Relaxed structures: CaHSBr

In CaHSBr, one Br atom in 18 was replaced by Cl or Se. All runs used one cell of 72 atoms, in which the atoms and the lattice relaxed.

CaHSBr (P63mc), relaxed in r2SCAN+D4 (our DFT code):
{"group": "P6_3mc", "cell": {"a": 4.313, "c": 12.247}, "sites": [["Br", "2b", "1/3", "2/3", 0.6361], ["Ca", "2b", "1/3", "2/3", 0.0024], ["H", "2a", 0, 0, 0.2921], ["S", "2a", 0, 0, 0.4015]]}

CaHSBr (P63mc), relaxed in B3LYP (VASP):
{"group": "P6_3mc", "cell": {"a": 4.4, "c": 13.723}, "sites": [["Br", "2b", "1/3", "2/3", 0.6169], ["Ca", "2b", "1/3", "2/3", 0.9984], ["H", "2a", 0, 0, 0.3098], ["S", "2a", 0, 0, 0.407]]}

Cl substituting for Br in CaHSBr (P63mc), 1 in 18, relaxed in HSE06 (our DFT code):
{"group": "P3m1", "cell": {"a": 13.045, "c": 13.137}, "sites": [["Br", "1b", "1/3", "2/3", 0.3747], ["Br", "1c", "2/3", "1/3", 0.3766], ["Br", "3d", 0.1108, 0.2217, 0.8775], ["Br", "3d", 0.1109, 0.5554, 0.8767], ["Br", "3d", 0.4444, 0.2222, 0.8768], ["Br", "6e", 0.3319, 0.0005, 0.3761], ["Ca", "1a", 0, 0, 0.0013], ["Ca", "1b", "1/3", "2/3", 0.9999], ["Ca", "1c", "2/3", "1/3", 0.9999], ["Ca", "3d", 0.1094, 0.2187, 0.4999], ["Ca", "3d", 0.1113, 0.5556, 0.4984], ["Ca", "3d", 0.4444, 0.2222, 0.5], ["Ca", "6e", 0.3334, 0.0001, 0.0003], ["Cl", "1a", 0, 0, 0.3942], ["H", "3d", 0.2224, 0.4448, 0.1963], ["H", "3d", 0.2226, 0.4452, 0.6942], ["H", "3d", 0.2236, 0.1118, 0.6979], ["H", "3d", 0.2249, 0.1125, 0.1971], ["H", "3d", 0.5546, 0.1091, 0.6955], ["H", "3d", 0.5558, 0.1116, 0.1965], ["S", "3d", 0.2217, 0.4433, 0.5922], ["S", "3d", 0.2223, 0.4445, 0.0943], ["S", "3d", 0.2224, 0.1112, 0.0952], ["S", "3d", 0.2237, 0.1118, 0.5959], ["S", "3d", 0.5552, 0.1105, 0.5935], ["S", "3d", 0.5556, 0.1112, 0.0945]]}

Cl substituting for Br in CaHSBr (P63mc), 1 in 18, relaxed in PBEsol (our DFT code):
{"group": "P3m1", "cell": {"a": 12.852, "c": 12.334}, "sites": [["Br", "1a", 0, 0, 0.6339], ["Br", "1c", "2/3", "1/3", 0.6358], ["Br", "3d", 0.1111, 0.2222, 0.134], ["Br", "3d", 0.112, 0.556, 0.1329], ["Br", "3d", 0.4443, 0.2221, 0.1339], ["Br", "6e", 0.0017, 0.3346, 0.6343], ["Ca", "1a", 0, 0, 0.0026], ["Ca", "1b", "1/3", "2/3", 0.0006], ["Ca", "1c", "2/3", "1/3", 0.0024], ["Ca", "3d", 0.1111, 0.2221, 0.5022], ["Ca", "3d", 0.1148, 0.5574, 0.5026], ["Ca", "3d", 0.4447, 0.2224, 0.5038], ["Ca", "6e", 0.0001, 0.3333, 0.0022], ["Cl", "1b", "1/3", "2/3", 0.6158], ["H", "3d", 0.2199, 0.4399, 0.7925], ["H", "3d", 0.2214, 0.4428, 0.2917], ["H", "3d", 0.2216, 0.1108, 0.7933], ["H", "3d", 0.2243, 0.1121, 0.2941], ["H", "3d", 0.5556, 0.1112, 0.7935], ["H", "3d", 0.5561, 0.1122, 0.2955], ["S", "3d", 0.2215, 0.443, 0.4015], ["S", "3d", 0.2221, 0.111, 0.9032], ["S", "3d", 0.2221, 0.4442, 0.9022], ["S", "3d", 0.2229, 0.1115, 0.4039], ["S", "3d", 0.5548, 0.1097, 0.4053], ["S", "3d", 0.5555, 0.1111, 0.9033]]}

Cl substituting for Br in CaHSBr (P63mc), 1 in 18, relaxed in r2SCAN (our DFT code):
{"group": "P3m1", "cell": {"a": 12.975, "c": 12.548}, "sites": [["Br", "1a", 0, 0, 0.6318], ["Br", "1b", "1/3", "2/3", 0.6334], ["Br", "3d", 0.2221, 0.4441, 0.132], ["Br", "3d", 0.2225, 0.1112, 0.132], ["Br", "3d", 0.5557, 0.1114, 0.1315], ["Br", "6e", 0.3341, 0.0015, 0.6327], ["Ca", "1a", 0, 0, 0.0021], ["Ca", "1b", "1/3", "2/3", 0.0022], ["Ca", "1c", "2/3", "1/3", 0.0014], ["Ca", "3d", 0.2222, 0.1111, 0.5014], ["Ca", "3d", 0.2223, 0.4446, 0.5028], ["Ca", "3d", 0.5573, 0.1147, 0.5033], ["Ca", "6e", 0.3333, 0.0001, 0.0014], ["Cl", "1c", "2/3", "1/3", 0.6162], ["H", "3d", 0.1102, 0.5551, 0.2979], ["H", "3d", 0.1107, 0.2214, 0.7957], ["H", "3d", 0.1116, 0.5558, 0.7959], ["H", "3d", 0.1121, 0.2241, 0.2962], ["H", "3d", 0.443, 0.2215, 0.795], ["H", "3d", 0.4448, 0.2224, 0.2951], ["S", "3d", 0.1093, 0.5547, 0.4047], ["S", "3d", 0.111, 0.222, 0.9025], ["S", "3d", 0.1113, 0.5556, 0.9026], ["S", "3d", 0.1114, 0.2228, 0.403], ["S", "3d", 0.4436, 0.2218, 0.4018], ["S", "3d", 0.4448, 0.2224, 0.9018]]}

Cl substituting for Br in CaHSBr (P63mc), 1 in 18, relaxed in r2SCAN+D4 (our DFT code):
{"group": "P3m1", "cell": {"a": 12.923, "c": 12.242}, "sites": [["Br", "1a", 0, 0, 0.6357], ["Br", "1c", "2/3", "1/3", 0.6369], ["Br", "3d", 0.1111, 0.5555, 0.1357], ["Br", "3d", 0.1114, 0.2228, 0.1361], ["Br", "3d", 0.4438, 0.2219, 0.1363], ["Br", "6e", 0.0011, 0.3335, 0.637], ["Ca", "1a", 0, 0, 0.0033], ["Ca", "1b", "1/3", "2/3", 0.0026], ["Ca", "1c", "2/3", "1/3", 0.0035], ["Ca", "3d", 0.1111, 0.2222, 0.5019], ["Ca", "3d", 0.1147, 0.5574, 0.5054], ["Ca", "3d", 0.4445, 0.2223, 0.503], ["Ca", "6e", 0.0002, 0.3334, 0.0018], ["Cl", "1b", "1/3", "2/3", 0.6222], ["H", "3d", 0.2208, 0.1104, 0.7919], ["H", "3d", 0.2222, 0.4444, 0.7909], ["H", "3d", 0.2233, 0.4466, 0.2919], ["H", "3d", 0.2241, 0.1121, 0.292], ["H", "3d", 0.5543, 0.1086, 0.2941], ["H", "3d", 0.5562, 0.1124, 0.792], ["S", "3d", 0.2218, 0.1109, 0.9012], ["S", "3d", 0.2221, 0.4442, 0.4013], ["S", "3d", 0.2226, 0.4452, 0.9003], ["S", "3d", 0.2226, 0.1113, 0.4014], ["S", "3d", 0.5544, 0.1087, 0.4035], ["S", "3d", 0.5558, 0.1115, 0.9014]]}

Cl substituting for Br in CaHSBr (P63mc), 1 in 18, relaxed in B3LYP (VASP) (doubtful: the result may have an error that comes from the set-up or the analysis):
{"group": "P3m1", "cell": {"a": 13.185, "c": 13.734}, "sites": [["Br", "1a", 0, 0, 0.3824], ["Br", "1c", "2/3", "1/3", 0.3804], ["Br", "3d", 0.1112, 0.2224, 0.8826], ["Br", "3d", 0.1119, 0.556, 0.884], ["Br", "3d", 0.4443, 0.2221, 0.8827], ["Br", "6e", 0.0024, 0.3355, 0.3824], ["Ca", "1a", 0, 0, 0.0008], ["Ca", "1b", "1/3", "2/3", 0.0033], ["Ca", "1c", "2/3", "1/3", 0.0011], ["Ca", "3d", 0.1112, 0.2223, 0.5011], ["Ca", "3d", 0.1145, 0.5573, 0.5026], ["Ca", "3d", 0.4447, 0.2223, 0.4992], ["Ca", "6e", 0.0001, 0.3333, 0.0015], ["Cl", "1b", "1/3", "2/3", 0.4019], ["H", "3d", 0.2204, 0.4409, 0.191], ["H", "3d", 0.2206, 0.4412, 0.6924], ["H", "3d", 0.2214, 0.1107, 0.19], ["H", "3d", 0.2243, 0.1122, 0.6888], ["H", "3d", 0.5557, 0.1115, 0.19], ["H", "3d", 0.5569, 0.1139, 0.6881], ["S", "3d", 0.2212, 0.4425, 0.5953], ["S", "3d", 0.2219, 0.4439, 0.0938], ["S", "3d", 0.222, 0.111, 0.0928], ["S", "3d", 0.2229, 0.1115, 0.5916], ["S", "3d", 0.5554, 0.1107, 0.591], ["S", "3d", 0.5556, 0.1112, 0.0928]]}

Se substituting for Br in CaHSBr (P63mc), 1 in 18, spin-polarized, relaxed in HSE06 (our DFT code):
{"group": "P3m1", "cell": {"a": 13.093, "c": 13.04}, "sites": [["Br", "1b", "1/3", "2/3", 0.3777], ["Br", "1c", "2/3", "1/3", 0.3758], ["Br", "3d", 0.1107, 0.5553, 0.8776], ["Br", "3d", 0.1112, 0.2224, 0.8775], ["Br", "3d", 0.4436, 0.2218, 0.8771], ["Br", "6e", 0.3374, 0.0002, 0.3743], ["Ca", "1a", 0, 0, 0], ["Ca", "1b", "1/3", "2/3", 0.0009], ["Ca", "1c", "2/3", "1/3", 0], ["Ca", "3d", 0.1106, 0.5553, 0.5012], ["Ca", "3d", 0.1145, 0.2289, 0.4953], ["Ca", "3d", 0.444, 0.222, 0.4992], ["Ca", "6e", 0.3334, 0.0001, 0.0017], ["H", "3d", 0.2182, 0.1091, 0.6917], ["H", "3d", 0.2208, 0.4416, 0.6981], ["H", "3d", 0.2227, 0.4453, 0.1982], ["H", "3d", 0.2228, 0.1114, 0.199], ["H", "3d", 0.5563, 0.1126, 0.1979], ["H", "3d", 0.5564, 0.1128, 0.6973], ["S", "3d", 0.2186, 0.1093, 0.5889], ["S", "3d", 0.2214, 0.1107, 0.0962], ["S", "3d", 0.2223, 0.4446, 0.0954], ["S", "3d", 0.2233, 0.4465, 0.5955], ["S", "3d", 0.5559, 0.1117, 0.0951], ["S", "3d", 0.556, 0.112, 0.5945], ["Se", "1a", 0, 0, 0.3848]]}

Se substituting for Br in CaHSBr (P63mc), 1 in 18, spin-polarized, relaxed in PBEsol (our DFT code):
{"group": "P3m1", "cell": {"a": 12.906, "c": 12.151}, "sites": [["Br", "1b", "1/3", "2/3", 0.3628], ["Br", "1c", "2/3", "1/3", 0.3752], ["Br", "3d", 0.2216, 0.4433, 0.8691], ["Br", "3d", 0.2246, 0.1123, 0.8662], ["Br", "3d", 0.5534, 0.1068, 0.865], ["Br", "6e", 0.0005, 0.3419, 0.3624], ["Ca", "1a", 0, 0, 0.9945], ["Ca", "1b", "1/3", "2/3", 0.0017], ["Ca", "1c", "2/3", "1/3", 0.9901], ["Ca", "3d", 0.2223, 0.4447, 0.4952], ["Ca", "3d", 0.2287, 0.1144, 0.4835], ["Ca", "3d", 0.5547, 0.1094, 0.5065], ["Ca", "6e", 0.3336, 0.0002, 0.0021], ["H", "3d", 0.1053, 0.2107, 0.6966], ["H", "3d", 0.1055, 0.2111, 0.212], ["H", "3d", 0.1087, 0.5543, 0.2115], ["H", "3d", 0.1211, 0.5606, 0.7105], ["H", "3d", 0.4224, 0.2112, 0.7098], ["H", "3d", 0.4556, 0.2278, 0.2086], ["S", "3d", 0.1082, 0.2164, 0.5851], ["S", "3d", 0.1095, 0.219, 0.1004], ["S", "3d", 0.1111, 0.5556, 0.0999], ["S", "3d", 0.1153, 0.5577, 0.5991], ["S", "3d", 0.4413, 0.2206, 0.5996], ["S", "3d", 0.4482, 0.2241, 0.0972], ["Se", "1a", 0, 0, 0.3643]]}

Se substituting for Br in CaHSBr (P63mc), 1 in 18, spin-polarized, relaxed in r2SCAN (our DFT code):
{"group": "P3m1", "cell": {"a": 13.025, "c": 12.45}, "sites": [["Br", "1b", "1/3", "2/3", 0.3709], ["Br", "1c", "2/3", "1/3", 0.3675], ["Br", "3d", 0.1095, 0.5547, 0.8681], ["Br", "3d", 0.1111, 0.2223, 0.869], ["Br", "3d", 0.4429, 0.2214, 0.8683], ["Br", "6e", 0.3386, 0.0006, 0.3657], ["Ca", "1a", 0, 0, 0.9985], ["Ca", "1b", "1/3", "2/3", 0.9962], ["Ca", "1c", "2/3", "1/3", 0.9974], ["Ca", "3d", 0.1104, 0.5552, 0.5012], ["Ca", "3d", 0.1141, 0.2283, 0.4906], ["Ca", "3d", 0.4442, 0.2221, 0.4978], ["Ca", "6e", 0.3333, 0.0002, 0.0004], ["H", "3d", 0.2148, 0.1074, 0.6983], ["H", "3d", 0.2185, 0.4371, 0.706], ["H", "3d", 0.2219, 0.1109, 0.2078], ["H", "3d", 0.2242, 0.4485, 0.2053], ["H", "3d", 0.5566, 0.1132, 0.2055], ["H", "3d", 0.5569, 0.1139, 0.706], ["S", "3d", 0.2179, 0.1089, 0.5906], ["S", "3d", 0.221, 0.1105, 0.1002], ["S", "3d", 0.2224, 0.4449, 0.5986], ["S", "3d", 0.2228, 0.4456, 0.0977], ["S", "3d", 0.556, 0.1121, 0.0979], ["S", "3d", 0.5562, 0.1125, 0.5984], ["Se", "1a", 0, 0, 0.3725]]}

Se substituting for Br in CaHSBr (P63mc), 1 in 18, spin-polarized, relaxed in r2SCAN+D4 (our DFT code):
{"group": "P3m1", "cell": {"a": 12.974, "c": 12.149}, "sites": [["Br", "1a", 0, 0, 0.3642], ["Br", "1c", "2/3", "1/3", 0.3679], ["Br", "3d", 0.1109, 0.5555, 0.8652], ["Br", "3d", 0.1126, 0.2252, 0.8636], ["Br", "3d", 0.4419, 0.221, 0.8638], ["Br", "6e", 0.3323, 0.0049, 0.3615], ["Ca", "1a", 0, 0, 0.994], ["Ca", "1b", "1/3", "2/3", 0.9976], ["Ca", "1c", "2/3", "1/3", 0.9938], ["Ca", "3d", 0.1053, 0.5527, 0.4883], ["Ca", "3d", 0.1113, 0.2227, 0.4979], ["Ca", "3d", 0.4434, 0.2217, 0.5014], ["Ca", "6e", 0.0003, 0.3334, 0.0003], ["H", "3d", 0.2172, 0.1086, 0.2086], ["H", "3d", 0.2198, 0.1099, 0.7106], ["H", "3d", 0.2228, 0.4456, 0.2124], ["H", "3d", 0.2271, 0.4543, 0.7015], ["H", "3d", 0.5502, 0.1005, 0.7096], ["H", "3d", 0.5587, 0.1174, 0.2089], ["S", "3d", 0.2203, 0.1101, 0.0984], ["S", "3d", 0.2206, 0.1103, 0.6004], ["S", "3d", 0.2231, 0.4461, 0.102], ["S", "3d", 0.2247, 0.4495, 0.5912], ["S", "3d", 0.5554, 0.1107, 0.5998], ["S", "3d", 0.5565, 0.1129, 0.0988], ["Se", "1b", "1/3", "2/3", 0.3661]]}

Se substituting for Br in CaHSBr (P63mc), 1 in 18, spin-polarized, relaxed in B3LYP (VASP) (doubtful: the result may have an error that comes from the set-up or the analysis):
{"group": "P3m1", "cell": {"a": 13.233, "c": 13.632}, "sites": [["Br", "1a", 0, 0, 0.6186], ["Br", "1c", "2/3", "1/3", 0.6161], ["Br", "3d", 0.111, 0.222, 0.1169], ["Br", "3d", 0.1112, 0.5556, 0.1169], ["Br", "3d", 0.4442, 0.2221, 0.1173], ["Br", "6e", 0.3338, 0.0036, 0.6189], ["Ca", "1a", 0, 0, 0.9975], ["Ca", "1b", "1/3", "2/3", 0.9985], ["Ca", "1c", "2/3", "1/3", 0.9985], ["Ca", "3d", 0.1048, 0.5524, 0.5013], ["Ca", "3d", 0.1113, 0.2225, 0.4999], ["Ca", "3d", 0.4441, 0.2221, 0.4974], ["Ca", "6e", 0.3333, 0.0001, 0.998], ["H", "3d", 0.2195, 0.1097, 0.3093], ["H", "3d", 0.2211, 0.4423, 0.8082], ["H", "3d", 0.2228, 0.4456, 0.3127], ["H", "3d", 0.223, 0.1115, 0.8084], ["H", "3d", 0.5552, 0.1103, 0.3075], ["H", "3d", 0.5559, 0.1117, 0.8089], ["S", "3d", 0.2212, 0.1106, 0.4072], ["S", "3d", 0.2223, 0.1112, 0.9063], ["S", "3d", 0.2223, 0.4447, 0.9061], ["S", "3d", 0.2233, 0.4467, 0.4106], ["S", "3d", 0.5556, 0.1112, 0.9068], ["S", "3d", 0.5567, 0.1134, 0.4053], ["Se", "1b", "1/3", "2/3", 0.6068]]}
